Relaxed structures from a DFT study of these cases:
- rutile TiO2 with 2 Dy for Ti and 1 O vacancy in 8 formula units; lowest arrangement found, stress-free
- anatase TiO2 with 2 Dy for Ti and 1 O vacancy in 8 formula units; lowest arrangement found, stress-free
- α-PbO2-type TiO2 with 2 Dy for Ti and 1 O vacancy in 8 formula units; lowest arrangement found, stress-free
- brookite TiO2 with 2 Dy for Ti and 1 O vacancy in 8 formula units; lowest arrangement found, stress-free

They can include metastable forms, forms that only their symmetry keeps from distorting, and reference structures, such as a clean host or a free molecule. Many lattices were held, and may come from another functional. Learned potentials proposed many of the starting structures, and made any amorphous part.

A crystal, started in the rutile structure (Dy2Ti6O15), relaxed in PBEsol with the lattice free:
{"group": "Imm2", "cell": {"a": 6.345, "b": 12.513, "c": 7.087}, "sites": [["Dy", "4d", 0, 0.2498, 0.9718], ["O", "2a", 0, 0, 0.3095], ["O", "2a", 0, 0, 0.6772], ["O", "2b", 0, 0.5, 0.3198], ["O", "4d", 0, 0.2445, 0.6573], ["O", "4d", 0, 0.2496, 0.3026], ["O", "8e", 0.1996, 0.3925, 0.9936], ["O", "8e", 0.2132, 0.1089, 0.0121], ["Ti", "2a", 0, 0, 0.0566], ["Ti", "2b", 0, 0.5, 0.0633], ["Ti", "4d", 0, 0.116, 0.514], ["Ti", "4d", 0, 0.3568, 0.4641]]}

A crystal, started in the rutile structure (Dy2Ti6O15), relaxed in r2SCAN+rVV10 with the lattice free:
{"group": "Imm2", "cell": {"a": 6.344, "b": 12.566, "c": 7.06}, "sites": [["Dy", "4d", 0, 0.2499, 0.973], ["O", "2a", 0, 0, 0.3086], ["O", "2a", 0, 0, 0.6796], ["O", "2b", 0, 0.5, 0.3176], ["O", "4d", 0, 0.2436, 0.6578], ["O", "4d", 0, 0.2504, 0.3035], ["O", "8e", 0.1999, 0.3925, 0.9917], ["O", "8e", 0.2137, 0.1089, 0.0133], ["Ti", "2a", 0, 0, 0.0551], ["Ti", "2b", 0, 0.5, 0.0605], ["Ti", "4d", 0, 0.1157, 0.5141], ["Ti", "4d", 0, 0.3573, 0.4652]]}

A crystal, started in the rutile structure (Dy2Ti6O15), relaxed in LDA with the lattice free:
{"group": "Imm2", "cell": {"a": 6.302, "b": 12.427, "c": 6.984}, "sites": [["Dy", "4d", 0, 0.2499, 0.9733], ["O", "2a", 0, 0, 0.3091], ["O", "2a", 0, 0, 0.6803], ["O", "2b", 0, 0.5, 0.3218], ["O", "4d", 0, 0.2449, 0.6578], ["O", "4d", 0, 0.2478, 0.3028], ["O", "8e", 0.1998, 0.3927, 0.9937], ["O", "8e", 0.2134, 0.1089, 0.0111], ["Ti", "2a", 0, 0, 0.0525], ["Ti", "2b", 0, 0.5, 0.0631], ["Ti", "4d", 0, 0.116, 0.5132], ["Ti", "4d", 0, 0.3566, 0.4643]]}

A crystal, started in the columbite structure (2 Dy, 15 O and 6 Ti atoms), relaxed in PBEsol with the lattice free:
23
Lattice="0.1995 -0.1031 5.0948 4.6859 5.3923 0.0665 -4.7641 5.4549 -0.2994" pbc="T T T"
O -1.981 7.861 0.21
O -1.393 5.043 0.254
O 3.603 4.899 0.393
Ti -2.55 3.735 0.881
Ti 0.07 6.163 1.064
Dy -0.016 1.33 1.285
O 1.013 4.7 1.59
Ti 2.725 3.876 1.662
O -3.68 4.859 1.814
O 1.165 7.429 1.808
O -1.351 3.024 2.218
O -1.078 5.979 2.664
O 1.369 2.562 2.793
O -1.058 8.687 2.815
O 3.34 5.747 2.874
Ti 2.286 7.138 3.519
Dy -0.094 4.149 3.593
Ti -2.132 7.146 3.57
Ti 0.131 9.992 3.628
O -3.596 6.112 4.173
O 1.032 6.052 4.412
O 1.288 8.77 4.391
O -1.142 2.338 4.761

A crystal, started in the columbite structure (2 Dy, 15 O and 6 Ti atoms), loosely relaxed in r2SCAN+rVV10 with the lattice free:
23
Lattice="0.1735 -0.093 5.0978 4.6906 5.4065 0.0536 -4.7088 5.4173 -0.2674" pbc="T T T"
O -1.385 5.024 0.23
O -1.749 7.768 0.282
O 3.584 4.921 0.384
Ti -2.526 3.729 0.893
Ti 0.046 6.2 1.038
Dy -0.025 1.335 1.304
O 1.007 4.677 1.534
Ti 2.731 3.877 1.656
O 1.173 7.414 1.805
O -3.651 4.83 1.857
O -1.355 3.024 2.246
O -1.07 5.953 2.66
O 1.39 2.553 2.787
O 3.328 5.752 2.876
O -1.019 8.669 2.873
Ti 2.272 7.156 3.529
Dy -0.063 4.138 3.597
Ti -2.057 7.106 3.628
Ti 0.141 10.013 3.655
O -3.552 6.108 4.232
O 1.019 6.066 4.402
O 1.291 8.769 4.402
O -1.152 2.329 4.783

A crystal, started in the columbite structure (2 Dy, 15 O and 6 Ti atoms), loosely relaxed in LDA with the lattice free:
23
Lattice="0.1434 -0.0817 5.0274 4.6573 5.3179 0.0364 -4.6501 5.3066 -0.2276" pbc="T T T"
O -1.384 4.943 0.195
O 3.538 4.838 0.348
O -1.529 7.561 0.353
Ti -2.49 3.661 0.895
Ti -0.066 6.222 0.99
Dy -0.043 1.309 1.301
O 0.982 4.605 1.496
Ti 2.674 3.884 1.678
O 1.158 7.294 1.807
O -3.628 4.735 1.861
O -1.335 2.955 2.23
O -1.07 5.805 2.619
O 1.41 2.496 2.712
O 3.254 5.597 2.791
O -1.002 8.477 2.912
Ti 2.218 7.045 3.483
Dy -0.028 4.055 3.554
Ti -1.988 6.945 3.642
Ti 0.123 9.849 3.625
O -3.535 6.031 4.218
O 0.984 5.968 4.344
O 1.278 8.605 4.347
O -1.154 2.286 4.724

A crystal, started in the brookite structure (2 Dy, 15 O and 6 Ti atoms), loosely relaxed in PBEsol with the lattice free:
23
Lattice="-0.3389 -0.0497 5.1208 0.0999 5.4489 -0.0527 -9.7175 -0.1653 0.5971" pbc="T T T"
O -2.274 3.221 0.143
O -2.594 0.546 0.193
O -7.095 4.306 0.497
Ti -1.569 4.621 0.982
Ti -3.709 2.11 1.057
O -4.924 3.455 1.208
Dy -8.391 2.687 1.406
O -4.81 0.774 1.856
Ti -6.157 5.014 2.056
O -0.222 3.804 2.253
O -7.701 0.715 2.371
O -2.638 1.999 2.664
O -2.448 4.73 2.697
O -7.211 3.667 3.046
Ti -3.806 0.404 3.571
Ti -1.395 3.071 3.619
O -5.127 4.727 3.74
Dy -8.704 -0.059 4.226
O -0.314 1.789 4.248
O -4.76 1.926 4.368
Ti -6.244 3.038 4.577
O -0.454 4.411 4.862
O -7.367 1.7 4.988

A crystal, started in the brookite structure (2 Dy, 15 O and 6 Ti atoms), loosely relaxed in PBEsol with the lattice free:
23
Lattice="-0.1025 0.4071 5.2927 0.0722 5.1764 0.4283 -10.0404 -0.1238 0.1842" pbc="T T T"
O -9.824 1.084 0.806
O -7.308 0.771 0.93
Ti -3.657 2.275 0.975
O -5.166 3.466 1.067
Ti -1.277 4.914 1.162
O -4.608 0.688 1.576
Ti -8.559 2.293 1.928
Ti -6.028 4.76 2.089
O -9.93 3.382 2.268
O -2.843 2.332 2.568
O -1.95 4.854 2.811
O -7.119 3.212 2.926
O -8.732 1.26 3.483
Dy -3.715 0.547 3.657
Dy -1.186 3.065 3.947
O -5.738 4.916 3.97
O -4.899 2.252 4.511
Ti -6.326 3.312 4.637
O -0.235 4.749 4.945
Ti -8.822 0.384 5.027
O -2.421 1.566 5.236
O -2.634 4.14 5.476
O -7.87 3.817 5.717

A crystal, started in the brookite structure (2 Dy, 15 O and 6 Ti atoms), loosely relaxed in PBEsol with the lattice free:
23
Lattice="0.1771 -0.1085 5.2153 -0.0594 5.4242 -0.1168 -9.7647 0.1003 -0.3156" pbc="T T T"
O -7.367 1.703 0.111
O -5.005 3.59 0.249
O -9.633 0.824 0.685
Ti -3.7 2.526 0.794
Ti -1.074 4.68 0.767
Dy -6.238 5.292 1.113
Ti -8.462 2.242 1.613
O -0.144 3.418 1.601
O -7.365 3.602 2.037
O -4.852 1.557 2.125
O -2.239 4.898 2.207
O -2.525 2.171 2.373
O -7.434 1.045 2.73
O -4.859 4.572 2.839
Ti -3.597 0.471 3.072
O -9.66 2.011 3.283
Ti -1.189 3.104 3.323
Dy -6.103 2.844 3.689
O -0.234 4.632 4.134
Ti -8.399 0.389 4.258
O -7.336 4.5 4.595
O -3.72 0.986 4.85
O -2.11 3.291 5.021

A crystal, started in the brookite structure (2 Dy, 15 O and 6 Ti atoms), loosely relaxed in PBEsol with the lattice free:
23
Lattice="-0.2794 0.1249 5.1247 0.1672 5.5009 0.1324 -9.8408 -0.2983 0.5146" pbc="T T T"
O -2.432 1.161 0.412
O -2.457 4.092 0.355
O -7.497 1.899 0.487
O -7.174 4.633 0.517
O 0.066 3.714 0.845
O -9.732 0.621 0.856
Ti -3.956 2.008 1.341
O -5.184 3.401 1.342
Ti -1.202 5.103 1.252
O -4.941 0.55 1.88
Ti -8.599 2.197 2.154
Ti -6.269 4.87 2.259
O -3.017 2.129 2.869
O -7.668 0.502 2.955
O -7.417 3.273 3.041
O -1.608 4.864 2.964
O -9.716 1.72 3.545
Dy -3.771 0.205 3.848
O -5.358 4.433 3.851
Dy -1.478 2.762 4.346
O -5.166 1.831 4.631
Ti -8.578 0.656 4.76
Ti -6.338 3.168 4.772

A crystal, started in the brookite structure (Dy2Ti6O15), relaxed in PBEsol with the lattice free:
{"group": "P-1", "cell": {"a": 5.615, "b": 5.651, "c": 9.86, "alpha": 98.45, "beta": 94.52, "gamma": 90.73}, "sites": [["Dy", "2i", 0.3266, 0.0694, 0.8523], ["O", "1b", 0, 0, 0.5], ["O", "2i", 0.0317, 0.8464, 0.2383], ["O", "2i", 0.1396, 0.331, 0.007], ["O", "2i", 0.1486, 0.7179, 0.7094], ["O", "2i", 0.293, 0.4118, 0.4753], ["O", "2i", 0.3431, 0.8177, 0.0042], ["O", "2i", 0.4127, 0.1328, 0.2822], ["O", "2i", 0.4678, 0.6193, 0.2298], ["Ti", "2i", 0.1099, 0.1359, 0.3622], ["Ti", "2i", 0.1709, 0.6449, 0.0961], ["Ti", "2i", 0.4387, 0.5723, 0.647]]}

A crystal, started in the brookite structure (Dy2Ti6O15), loosely relaxed in r2SCAN+rVV10 with the lattice free:
{"group": "P-1", "cell": {"a": 5.618, "b": 5.623, "c": 9.84, "alpha": 98.0, "beta": 94.29, "gamma": 90.82}, "sites": [["Dy", "2i", 0.3222, 0.0698, 0.8539], ["O", "1b", 0, 0, 0.5], ["O", "2i", 0.0345, 0.8434, 0.2382], ["O", "2i", 0.1334, 0.326, 0.0105], ["O", "2i", 0.1409, 0.715, 0.7114], ["O", "2i", 0.2915, 0.4147, 0.474], ["O", "2i", 0.349, 0.8104, 0.0035], ["O", "2i", 0.4208, 0.1281, 0.2863], ["O", "2i", 0.4719, 0.6154, 0.2297], ["Ti", "2i", 0.1141, 0.1348, 0.3618], ["Ti", "2i", 0.1739, 0.6405, 0.0972], ["Ti", "2i", 0.4315, 0.5739, 0.6459]]}

A crystal, started in the brookite structure (Dy2Ti6O15), loosely relaxed in LDA with the lattice free:
{"group": "P-1", "cell": {"a": 5.573, "b": 5.581, "c": 9.766, "alpha": 98.4, "beta": 94.32, "gamma": 90.86}, "sites": [["Dy", "2i", 0.3244, 0.0695, 0.8532], ["O", "1b", 0, 0, 0.5], ["O", "2i", 0.0326, 0.8446, 0.2386], ["O", "2i", 0.1354, 0.3269, 0.009], ["O", "2i", 0.1478, 0.7171, 0.7109], ["O", "2i", 0.2923, 0.4131, 0.4747], ["O", "2i", 0.3479, 0.813, 0.0028], ["O", "2i", 0.4138, 0.1316, 0.2817], ["O", "2i", 0.4688, 0.6203, 0.2293], ["Ti", "2i", 0.1108, 0.1366, 0.3616], ["Ti", "2i", 0.173, 0.6426, 0.0966], ["Ti", "2i", 0.4368, 0.5722, 0.6472]]}
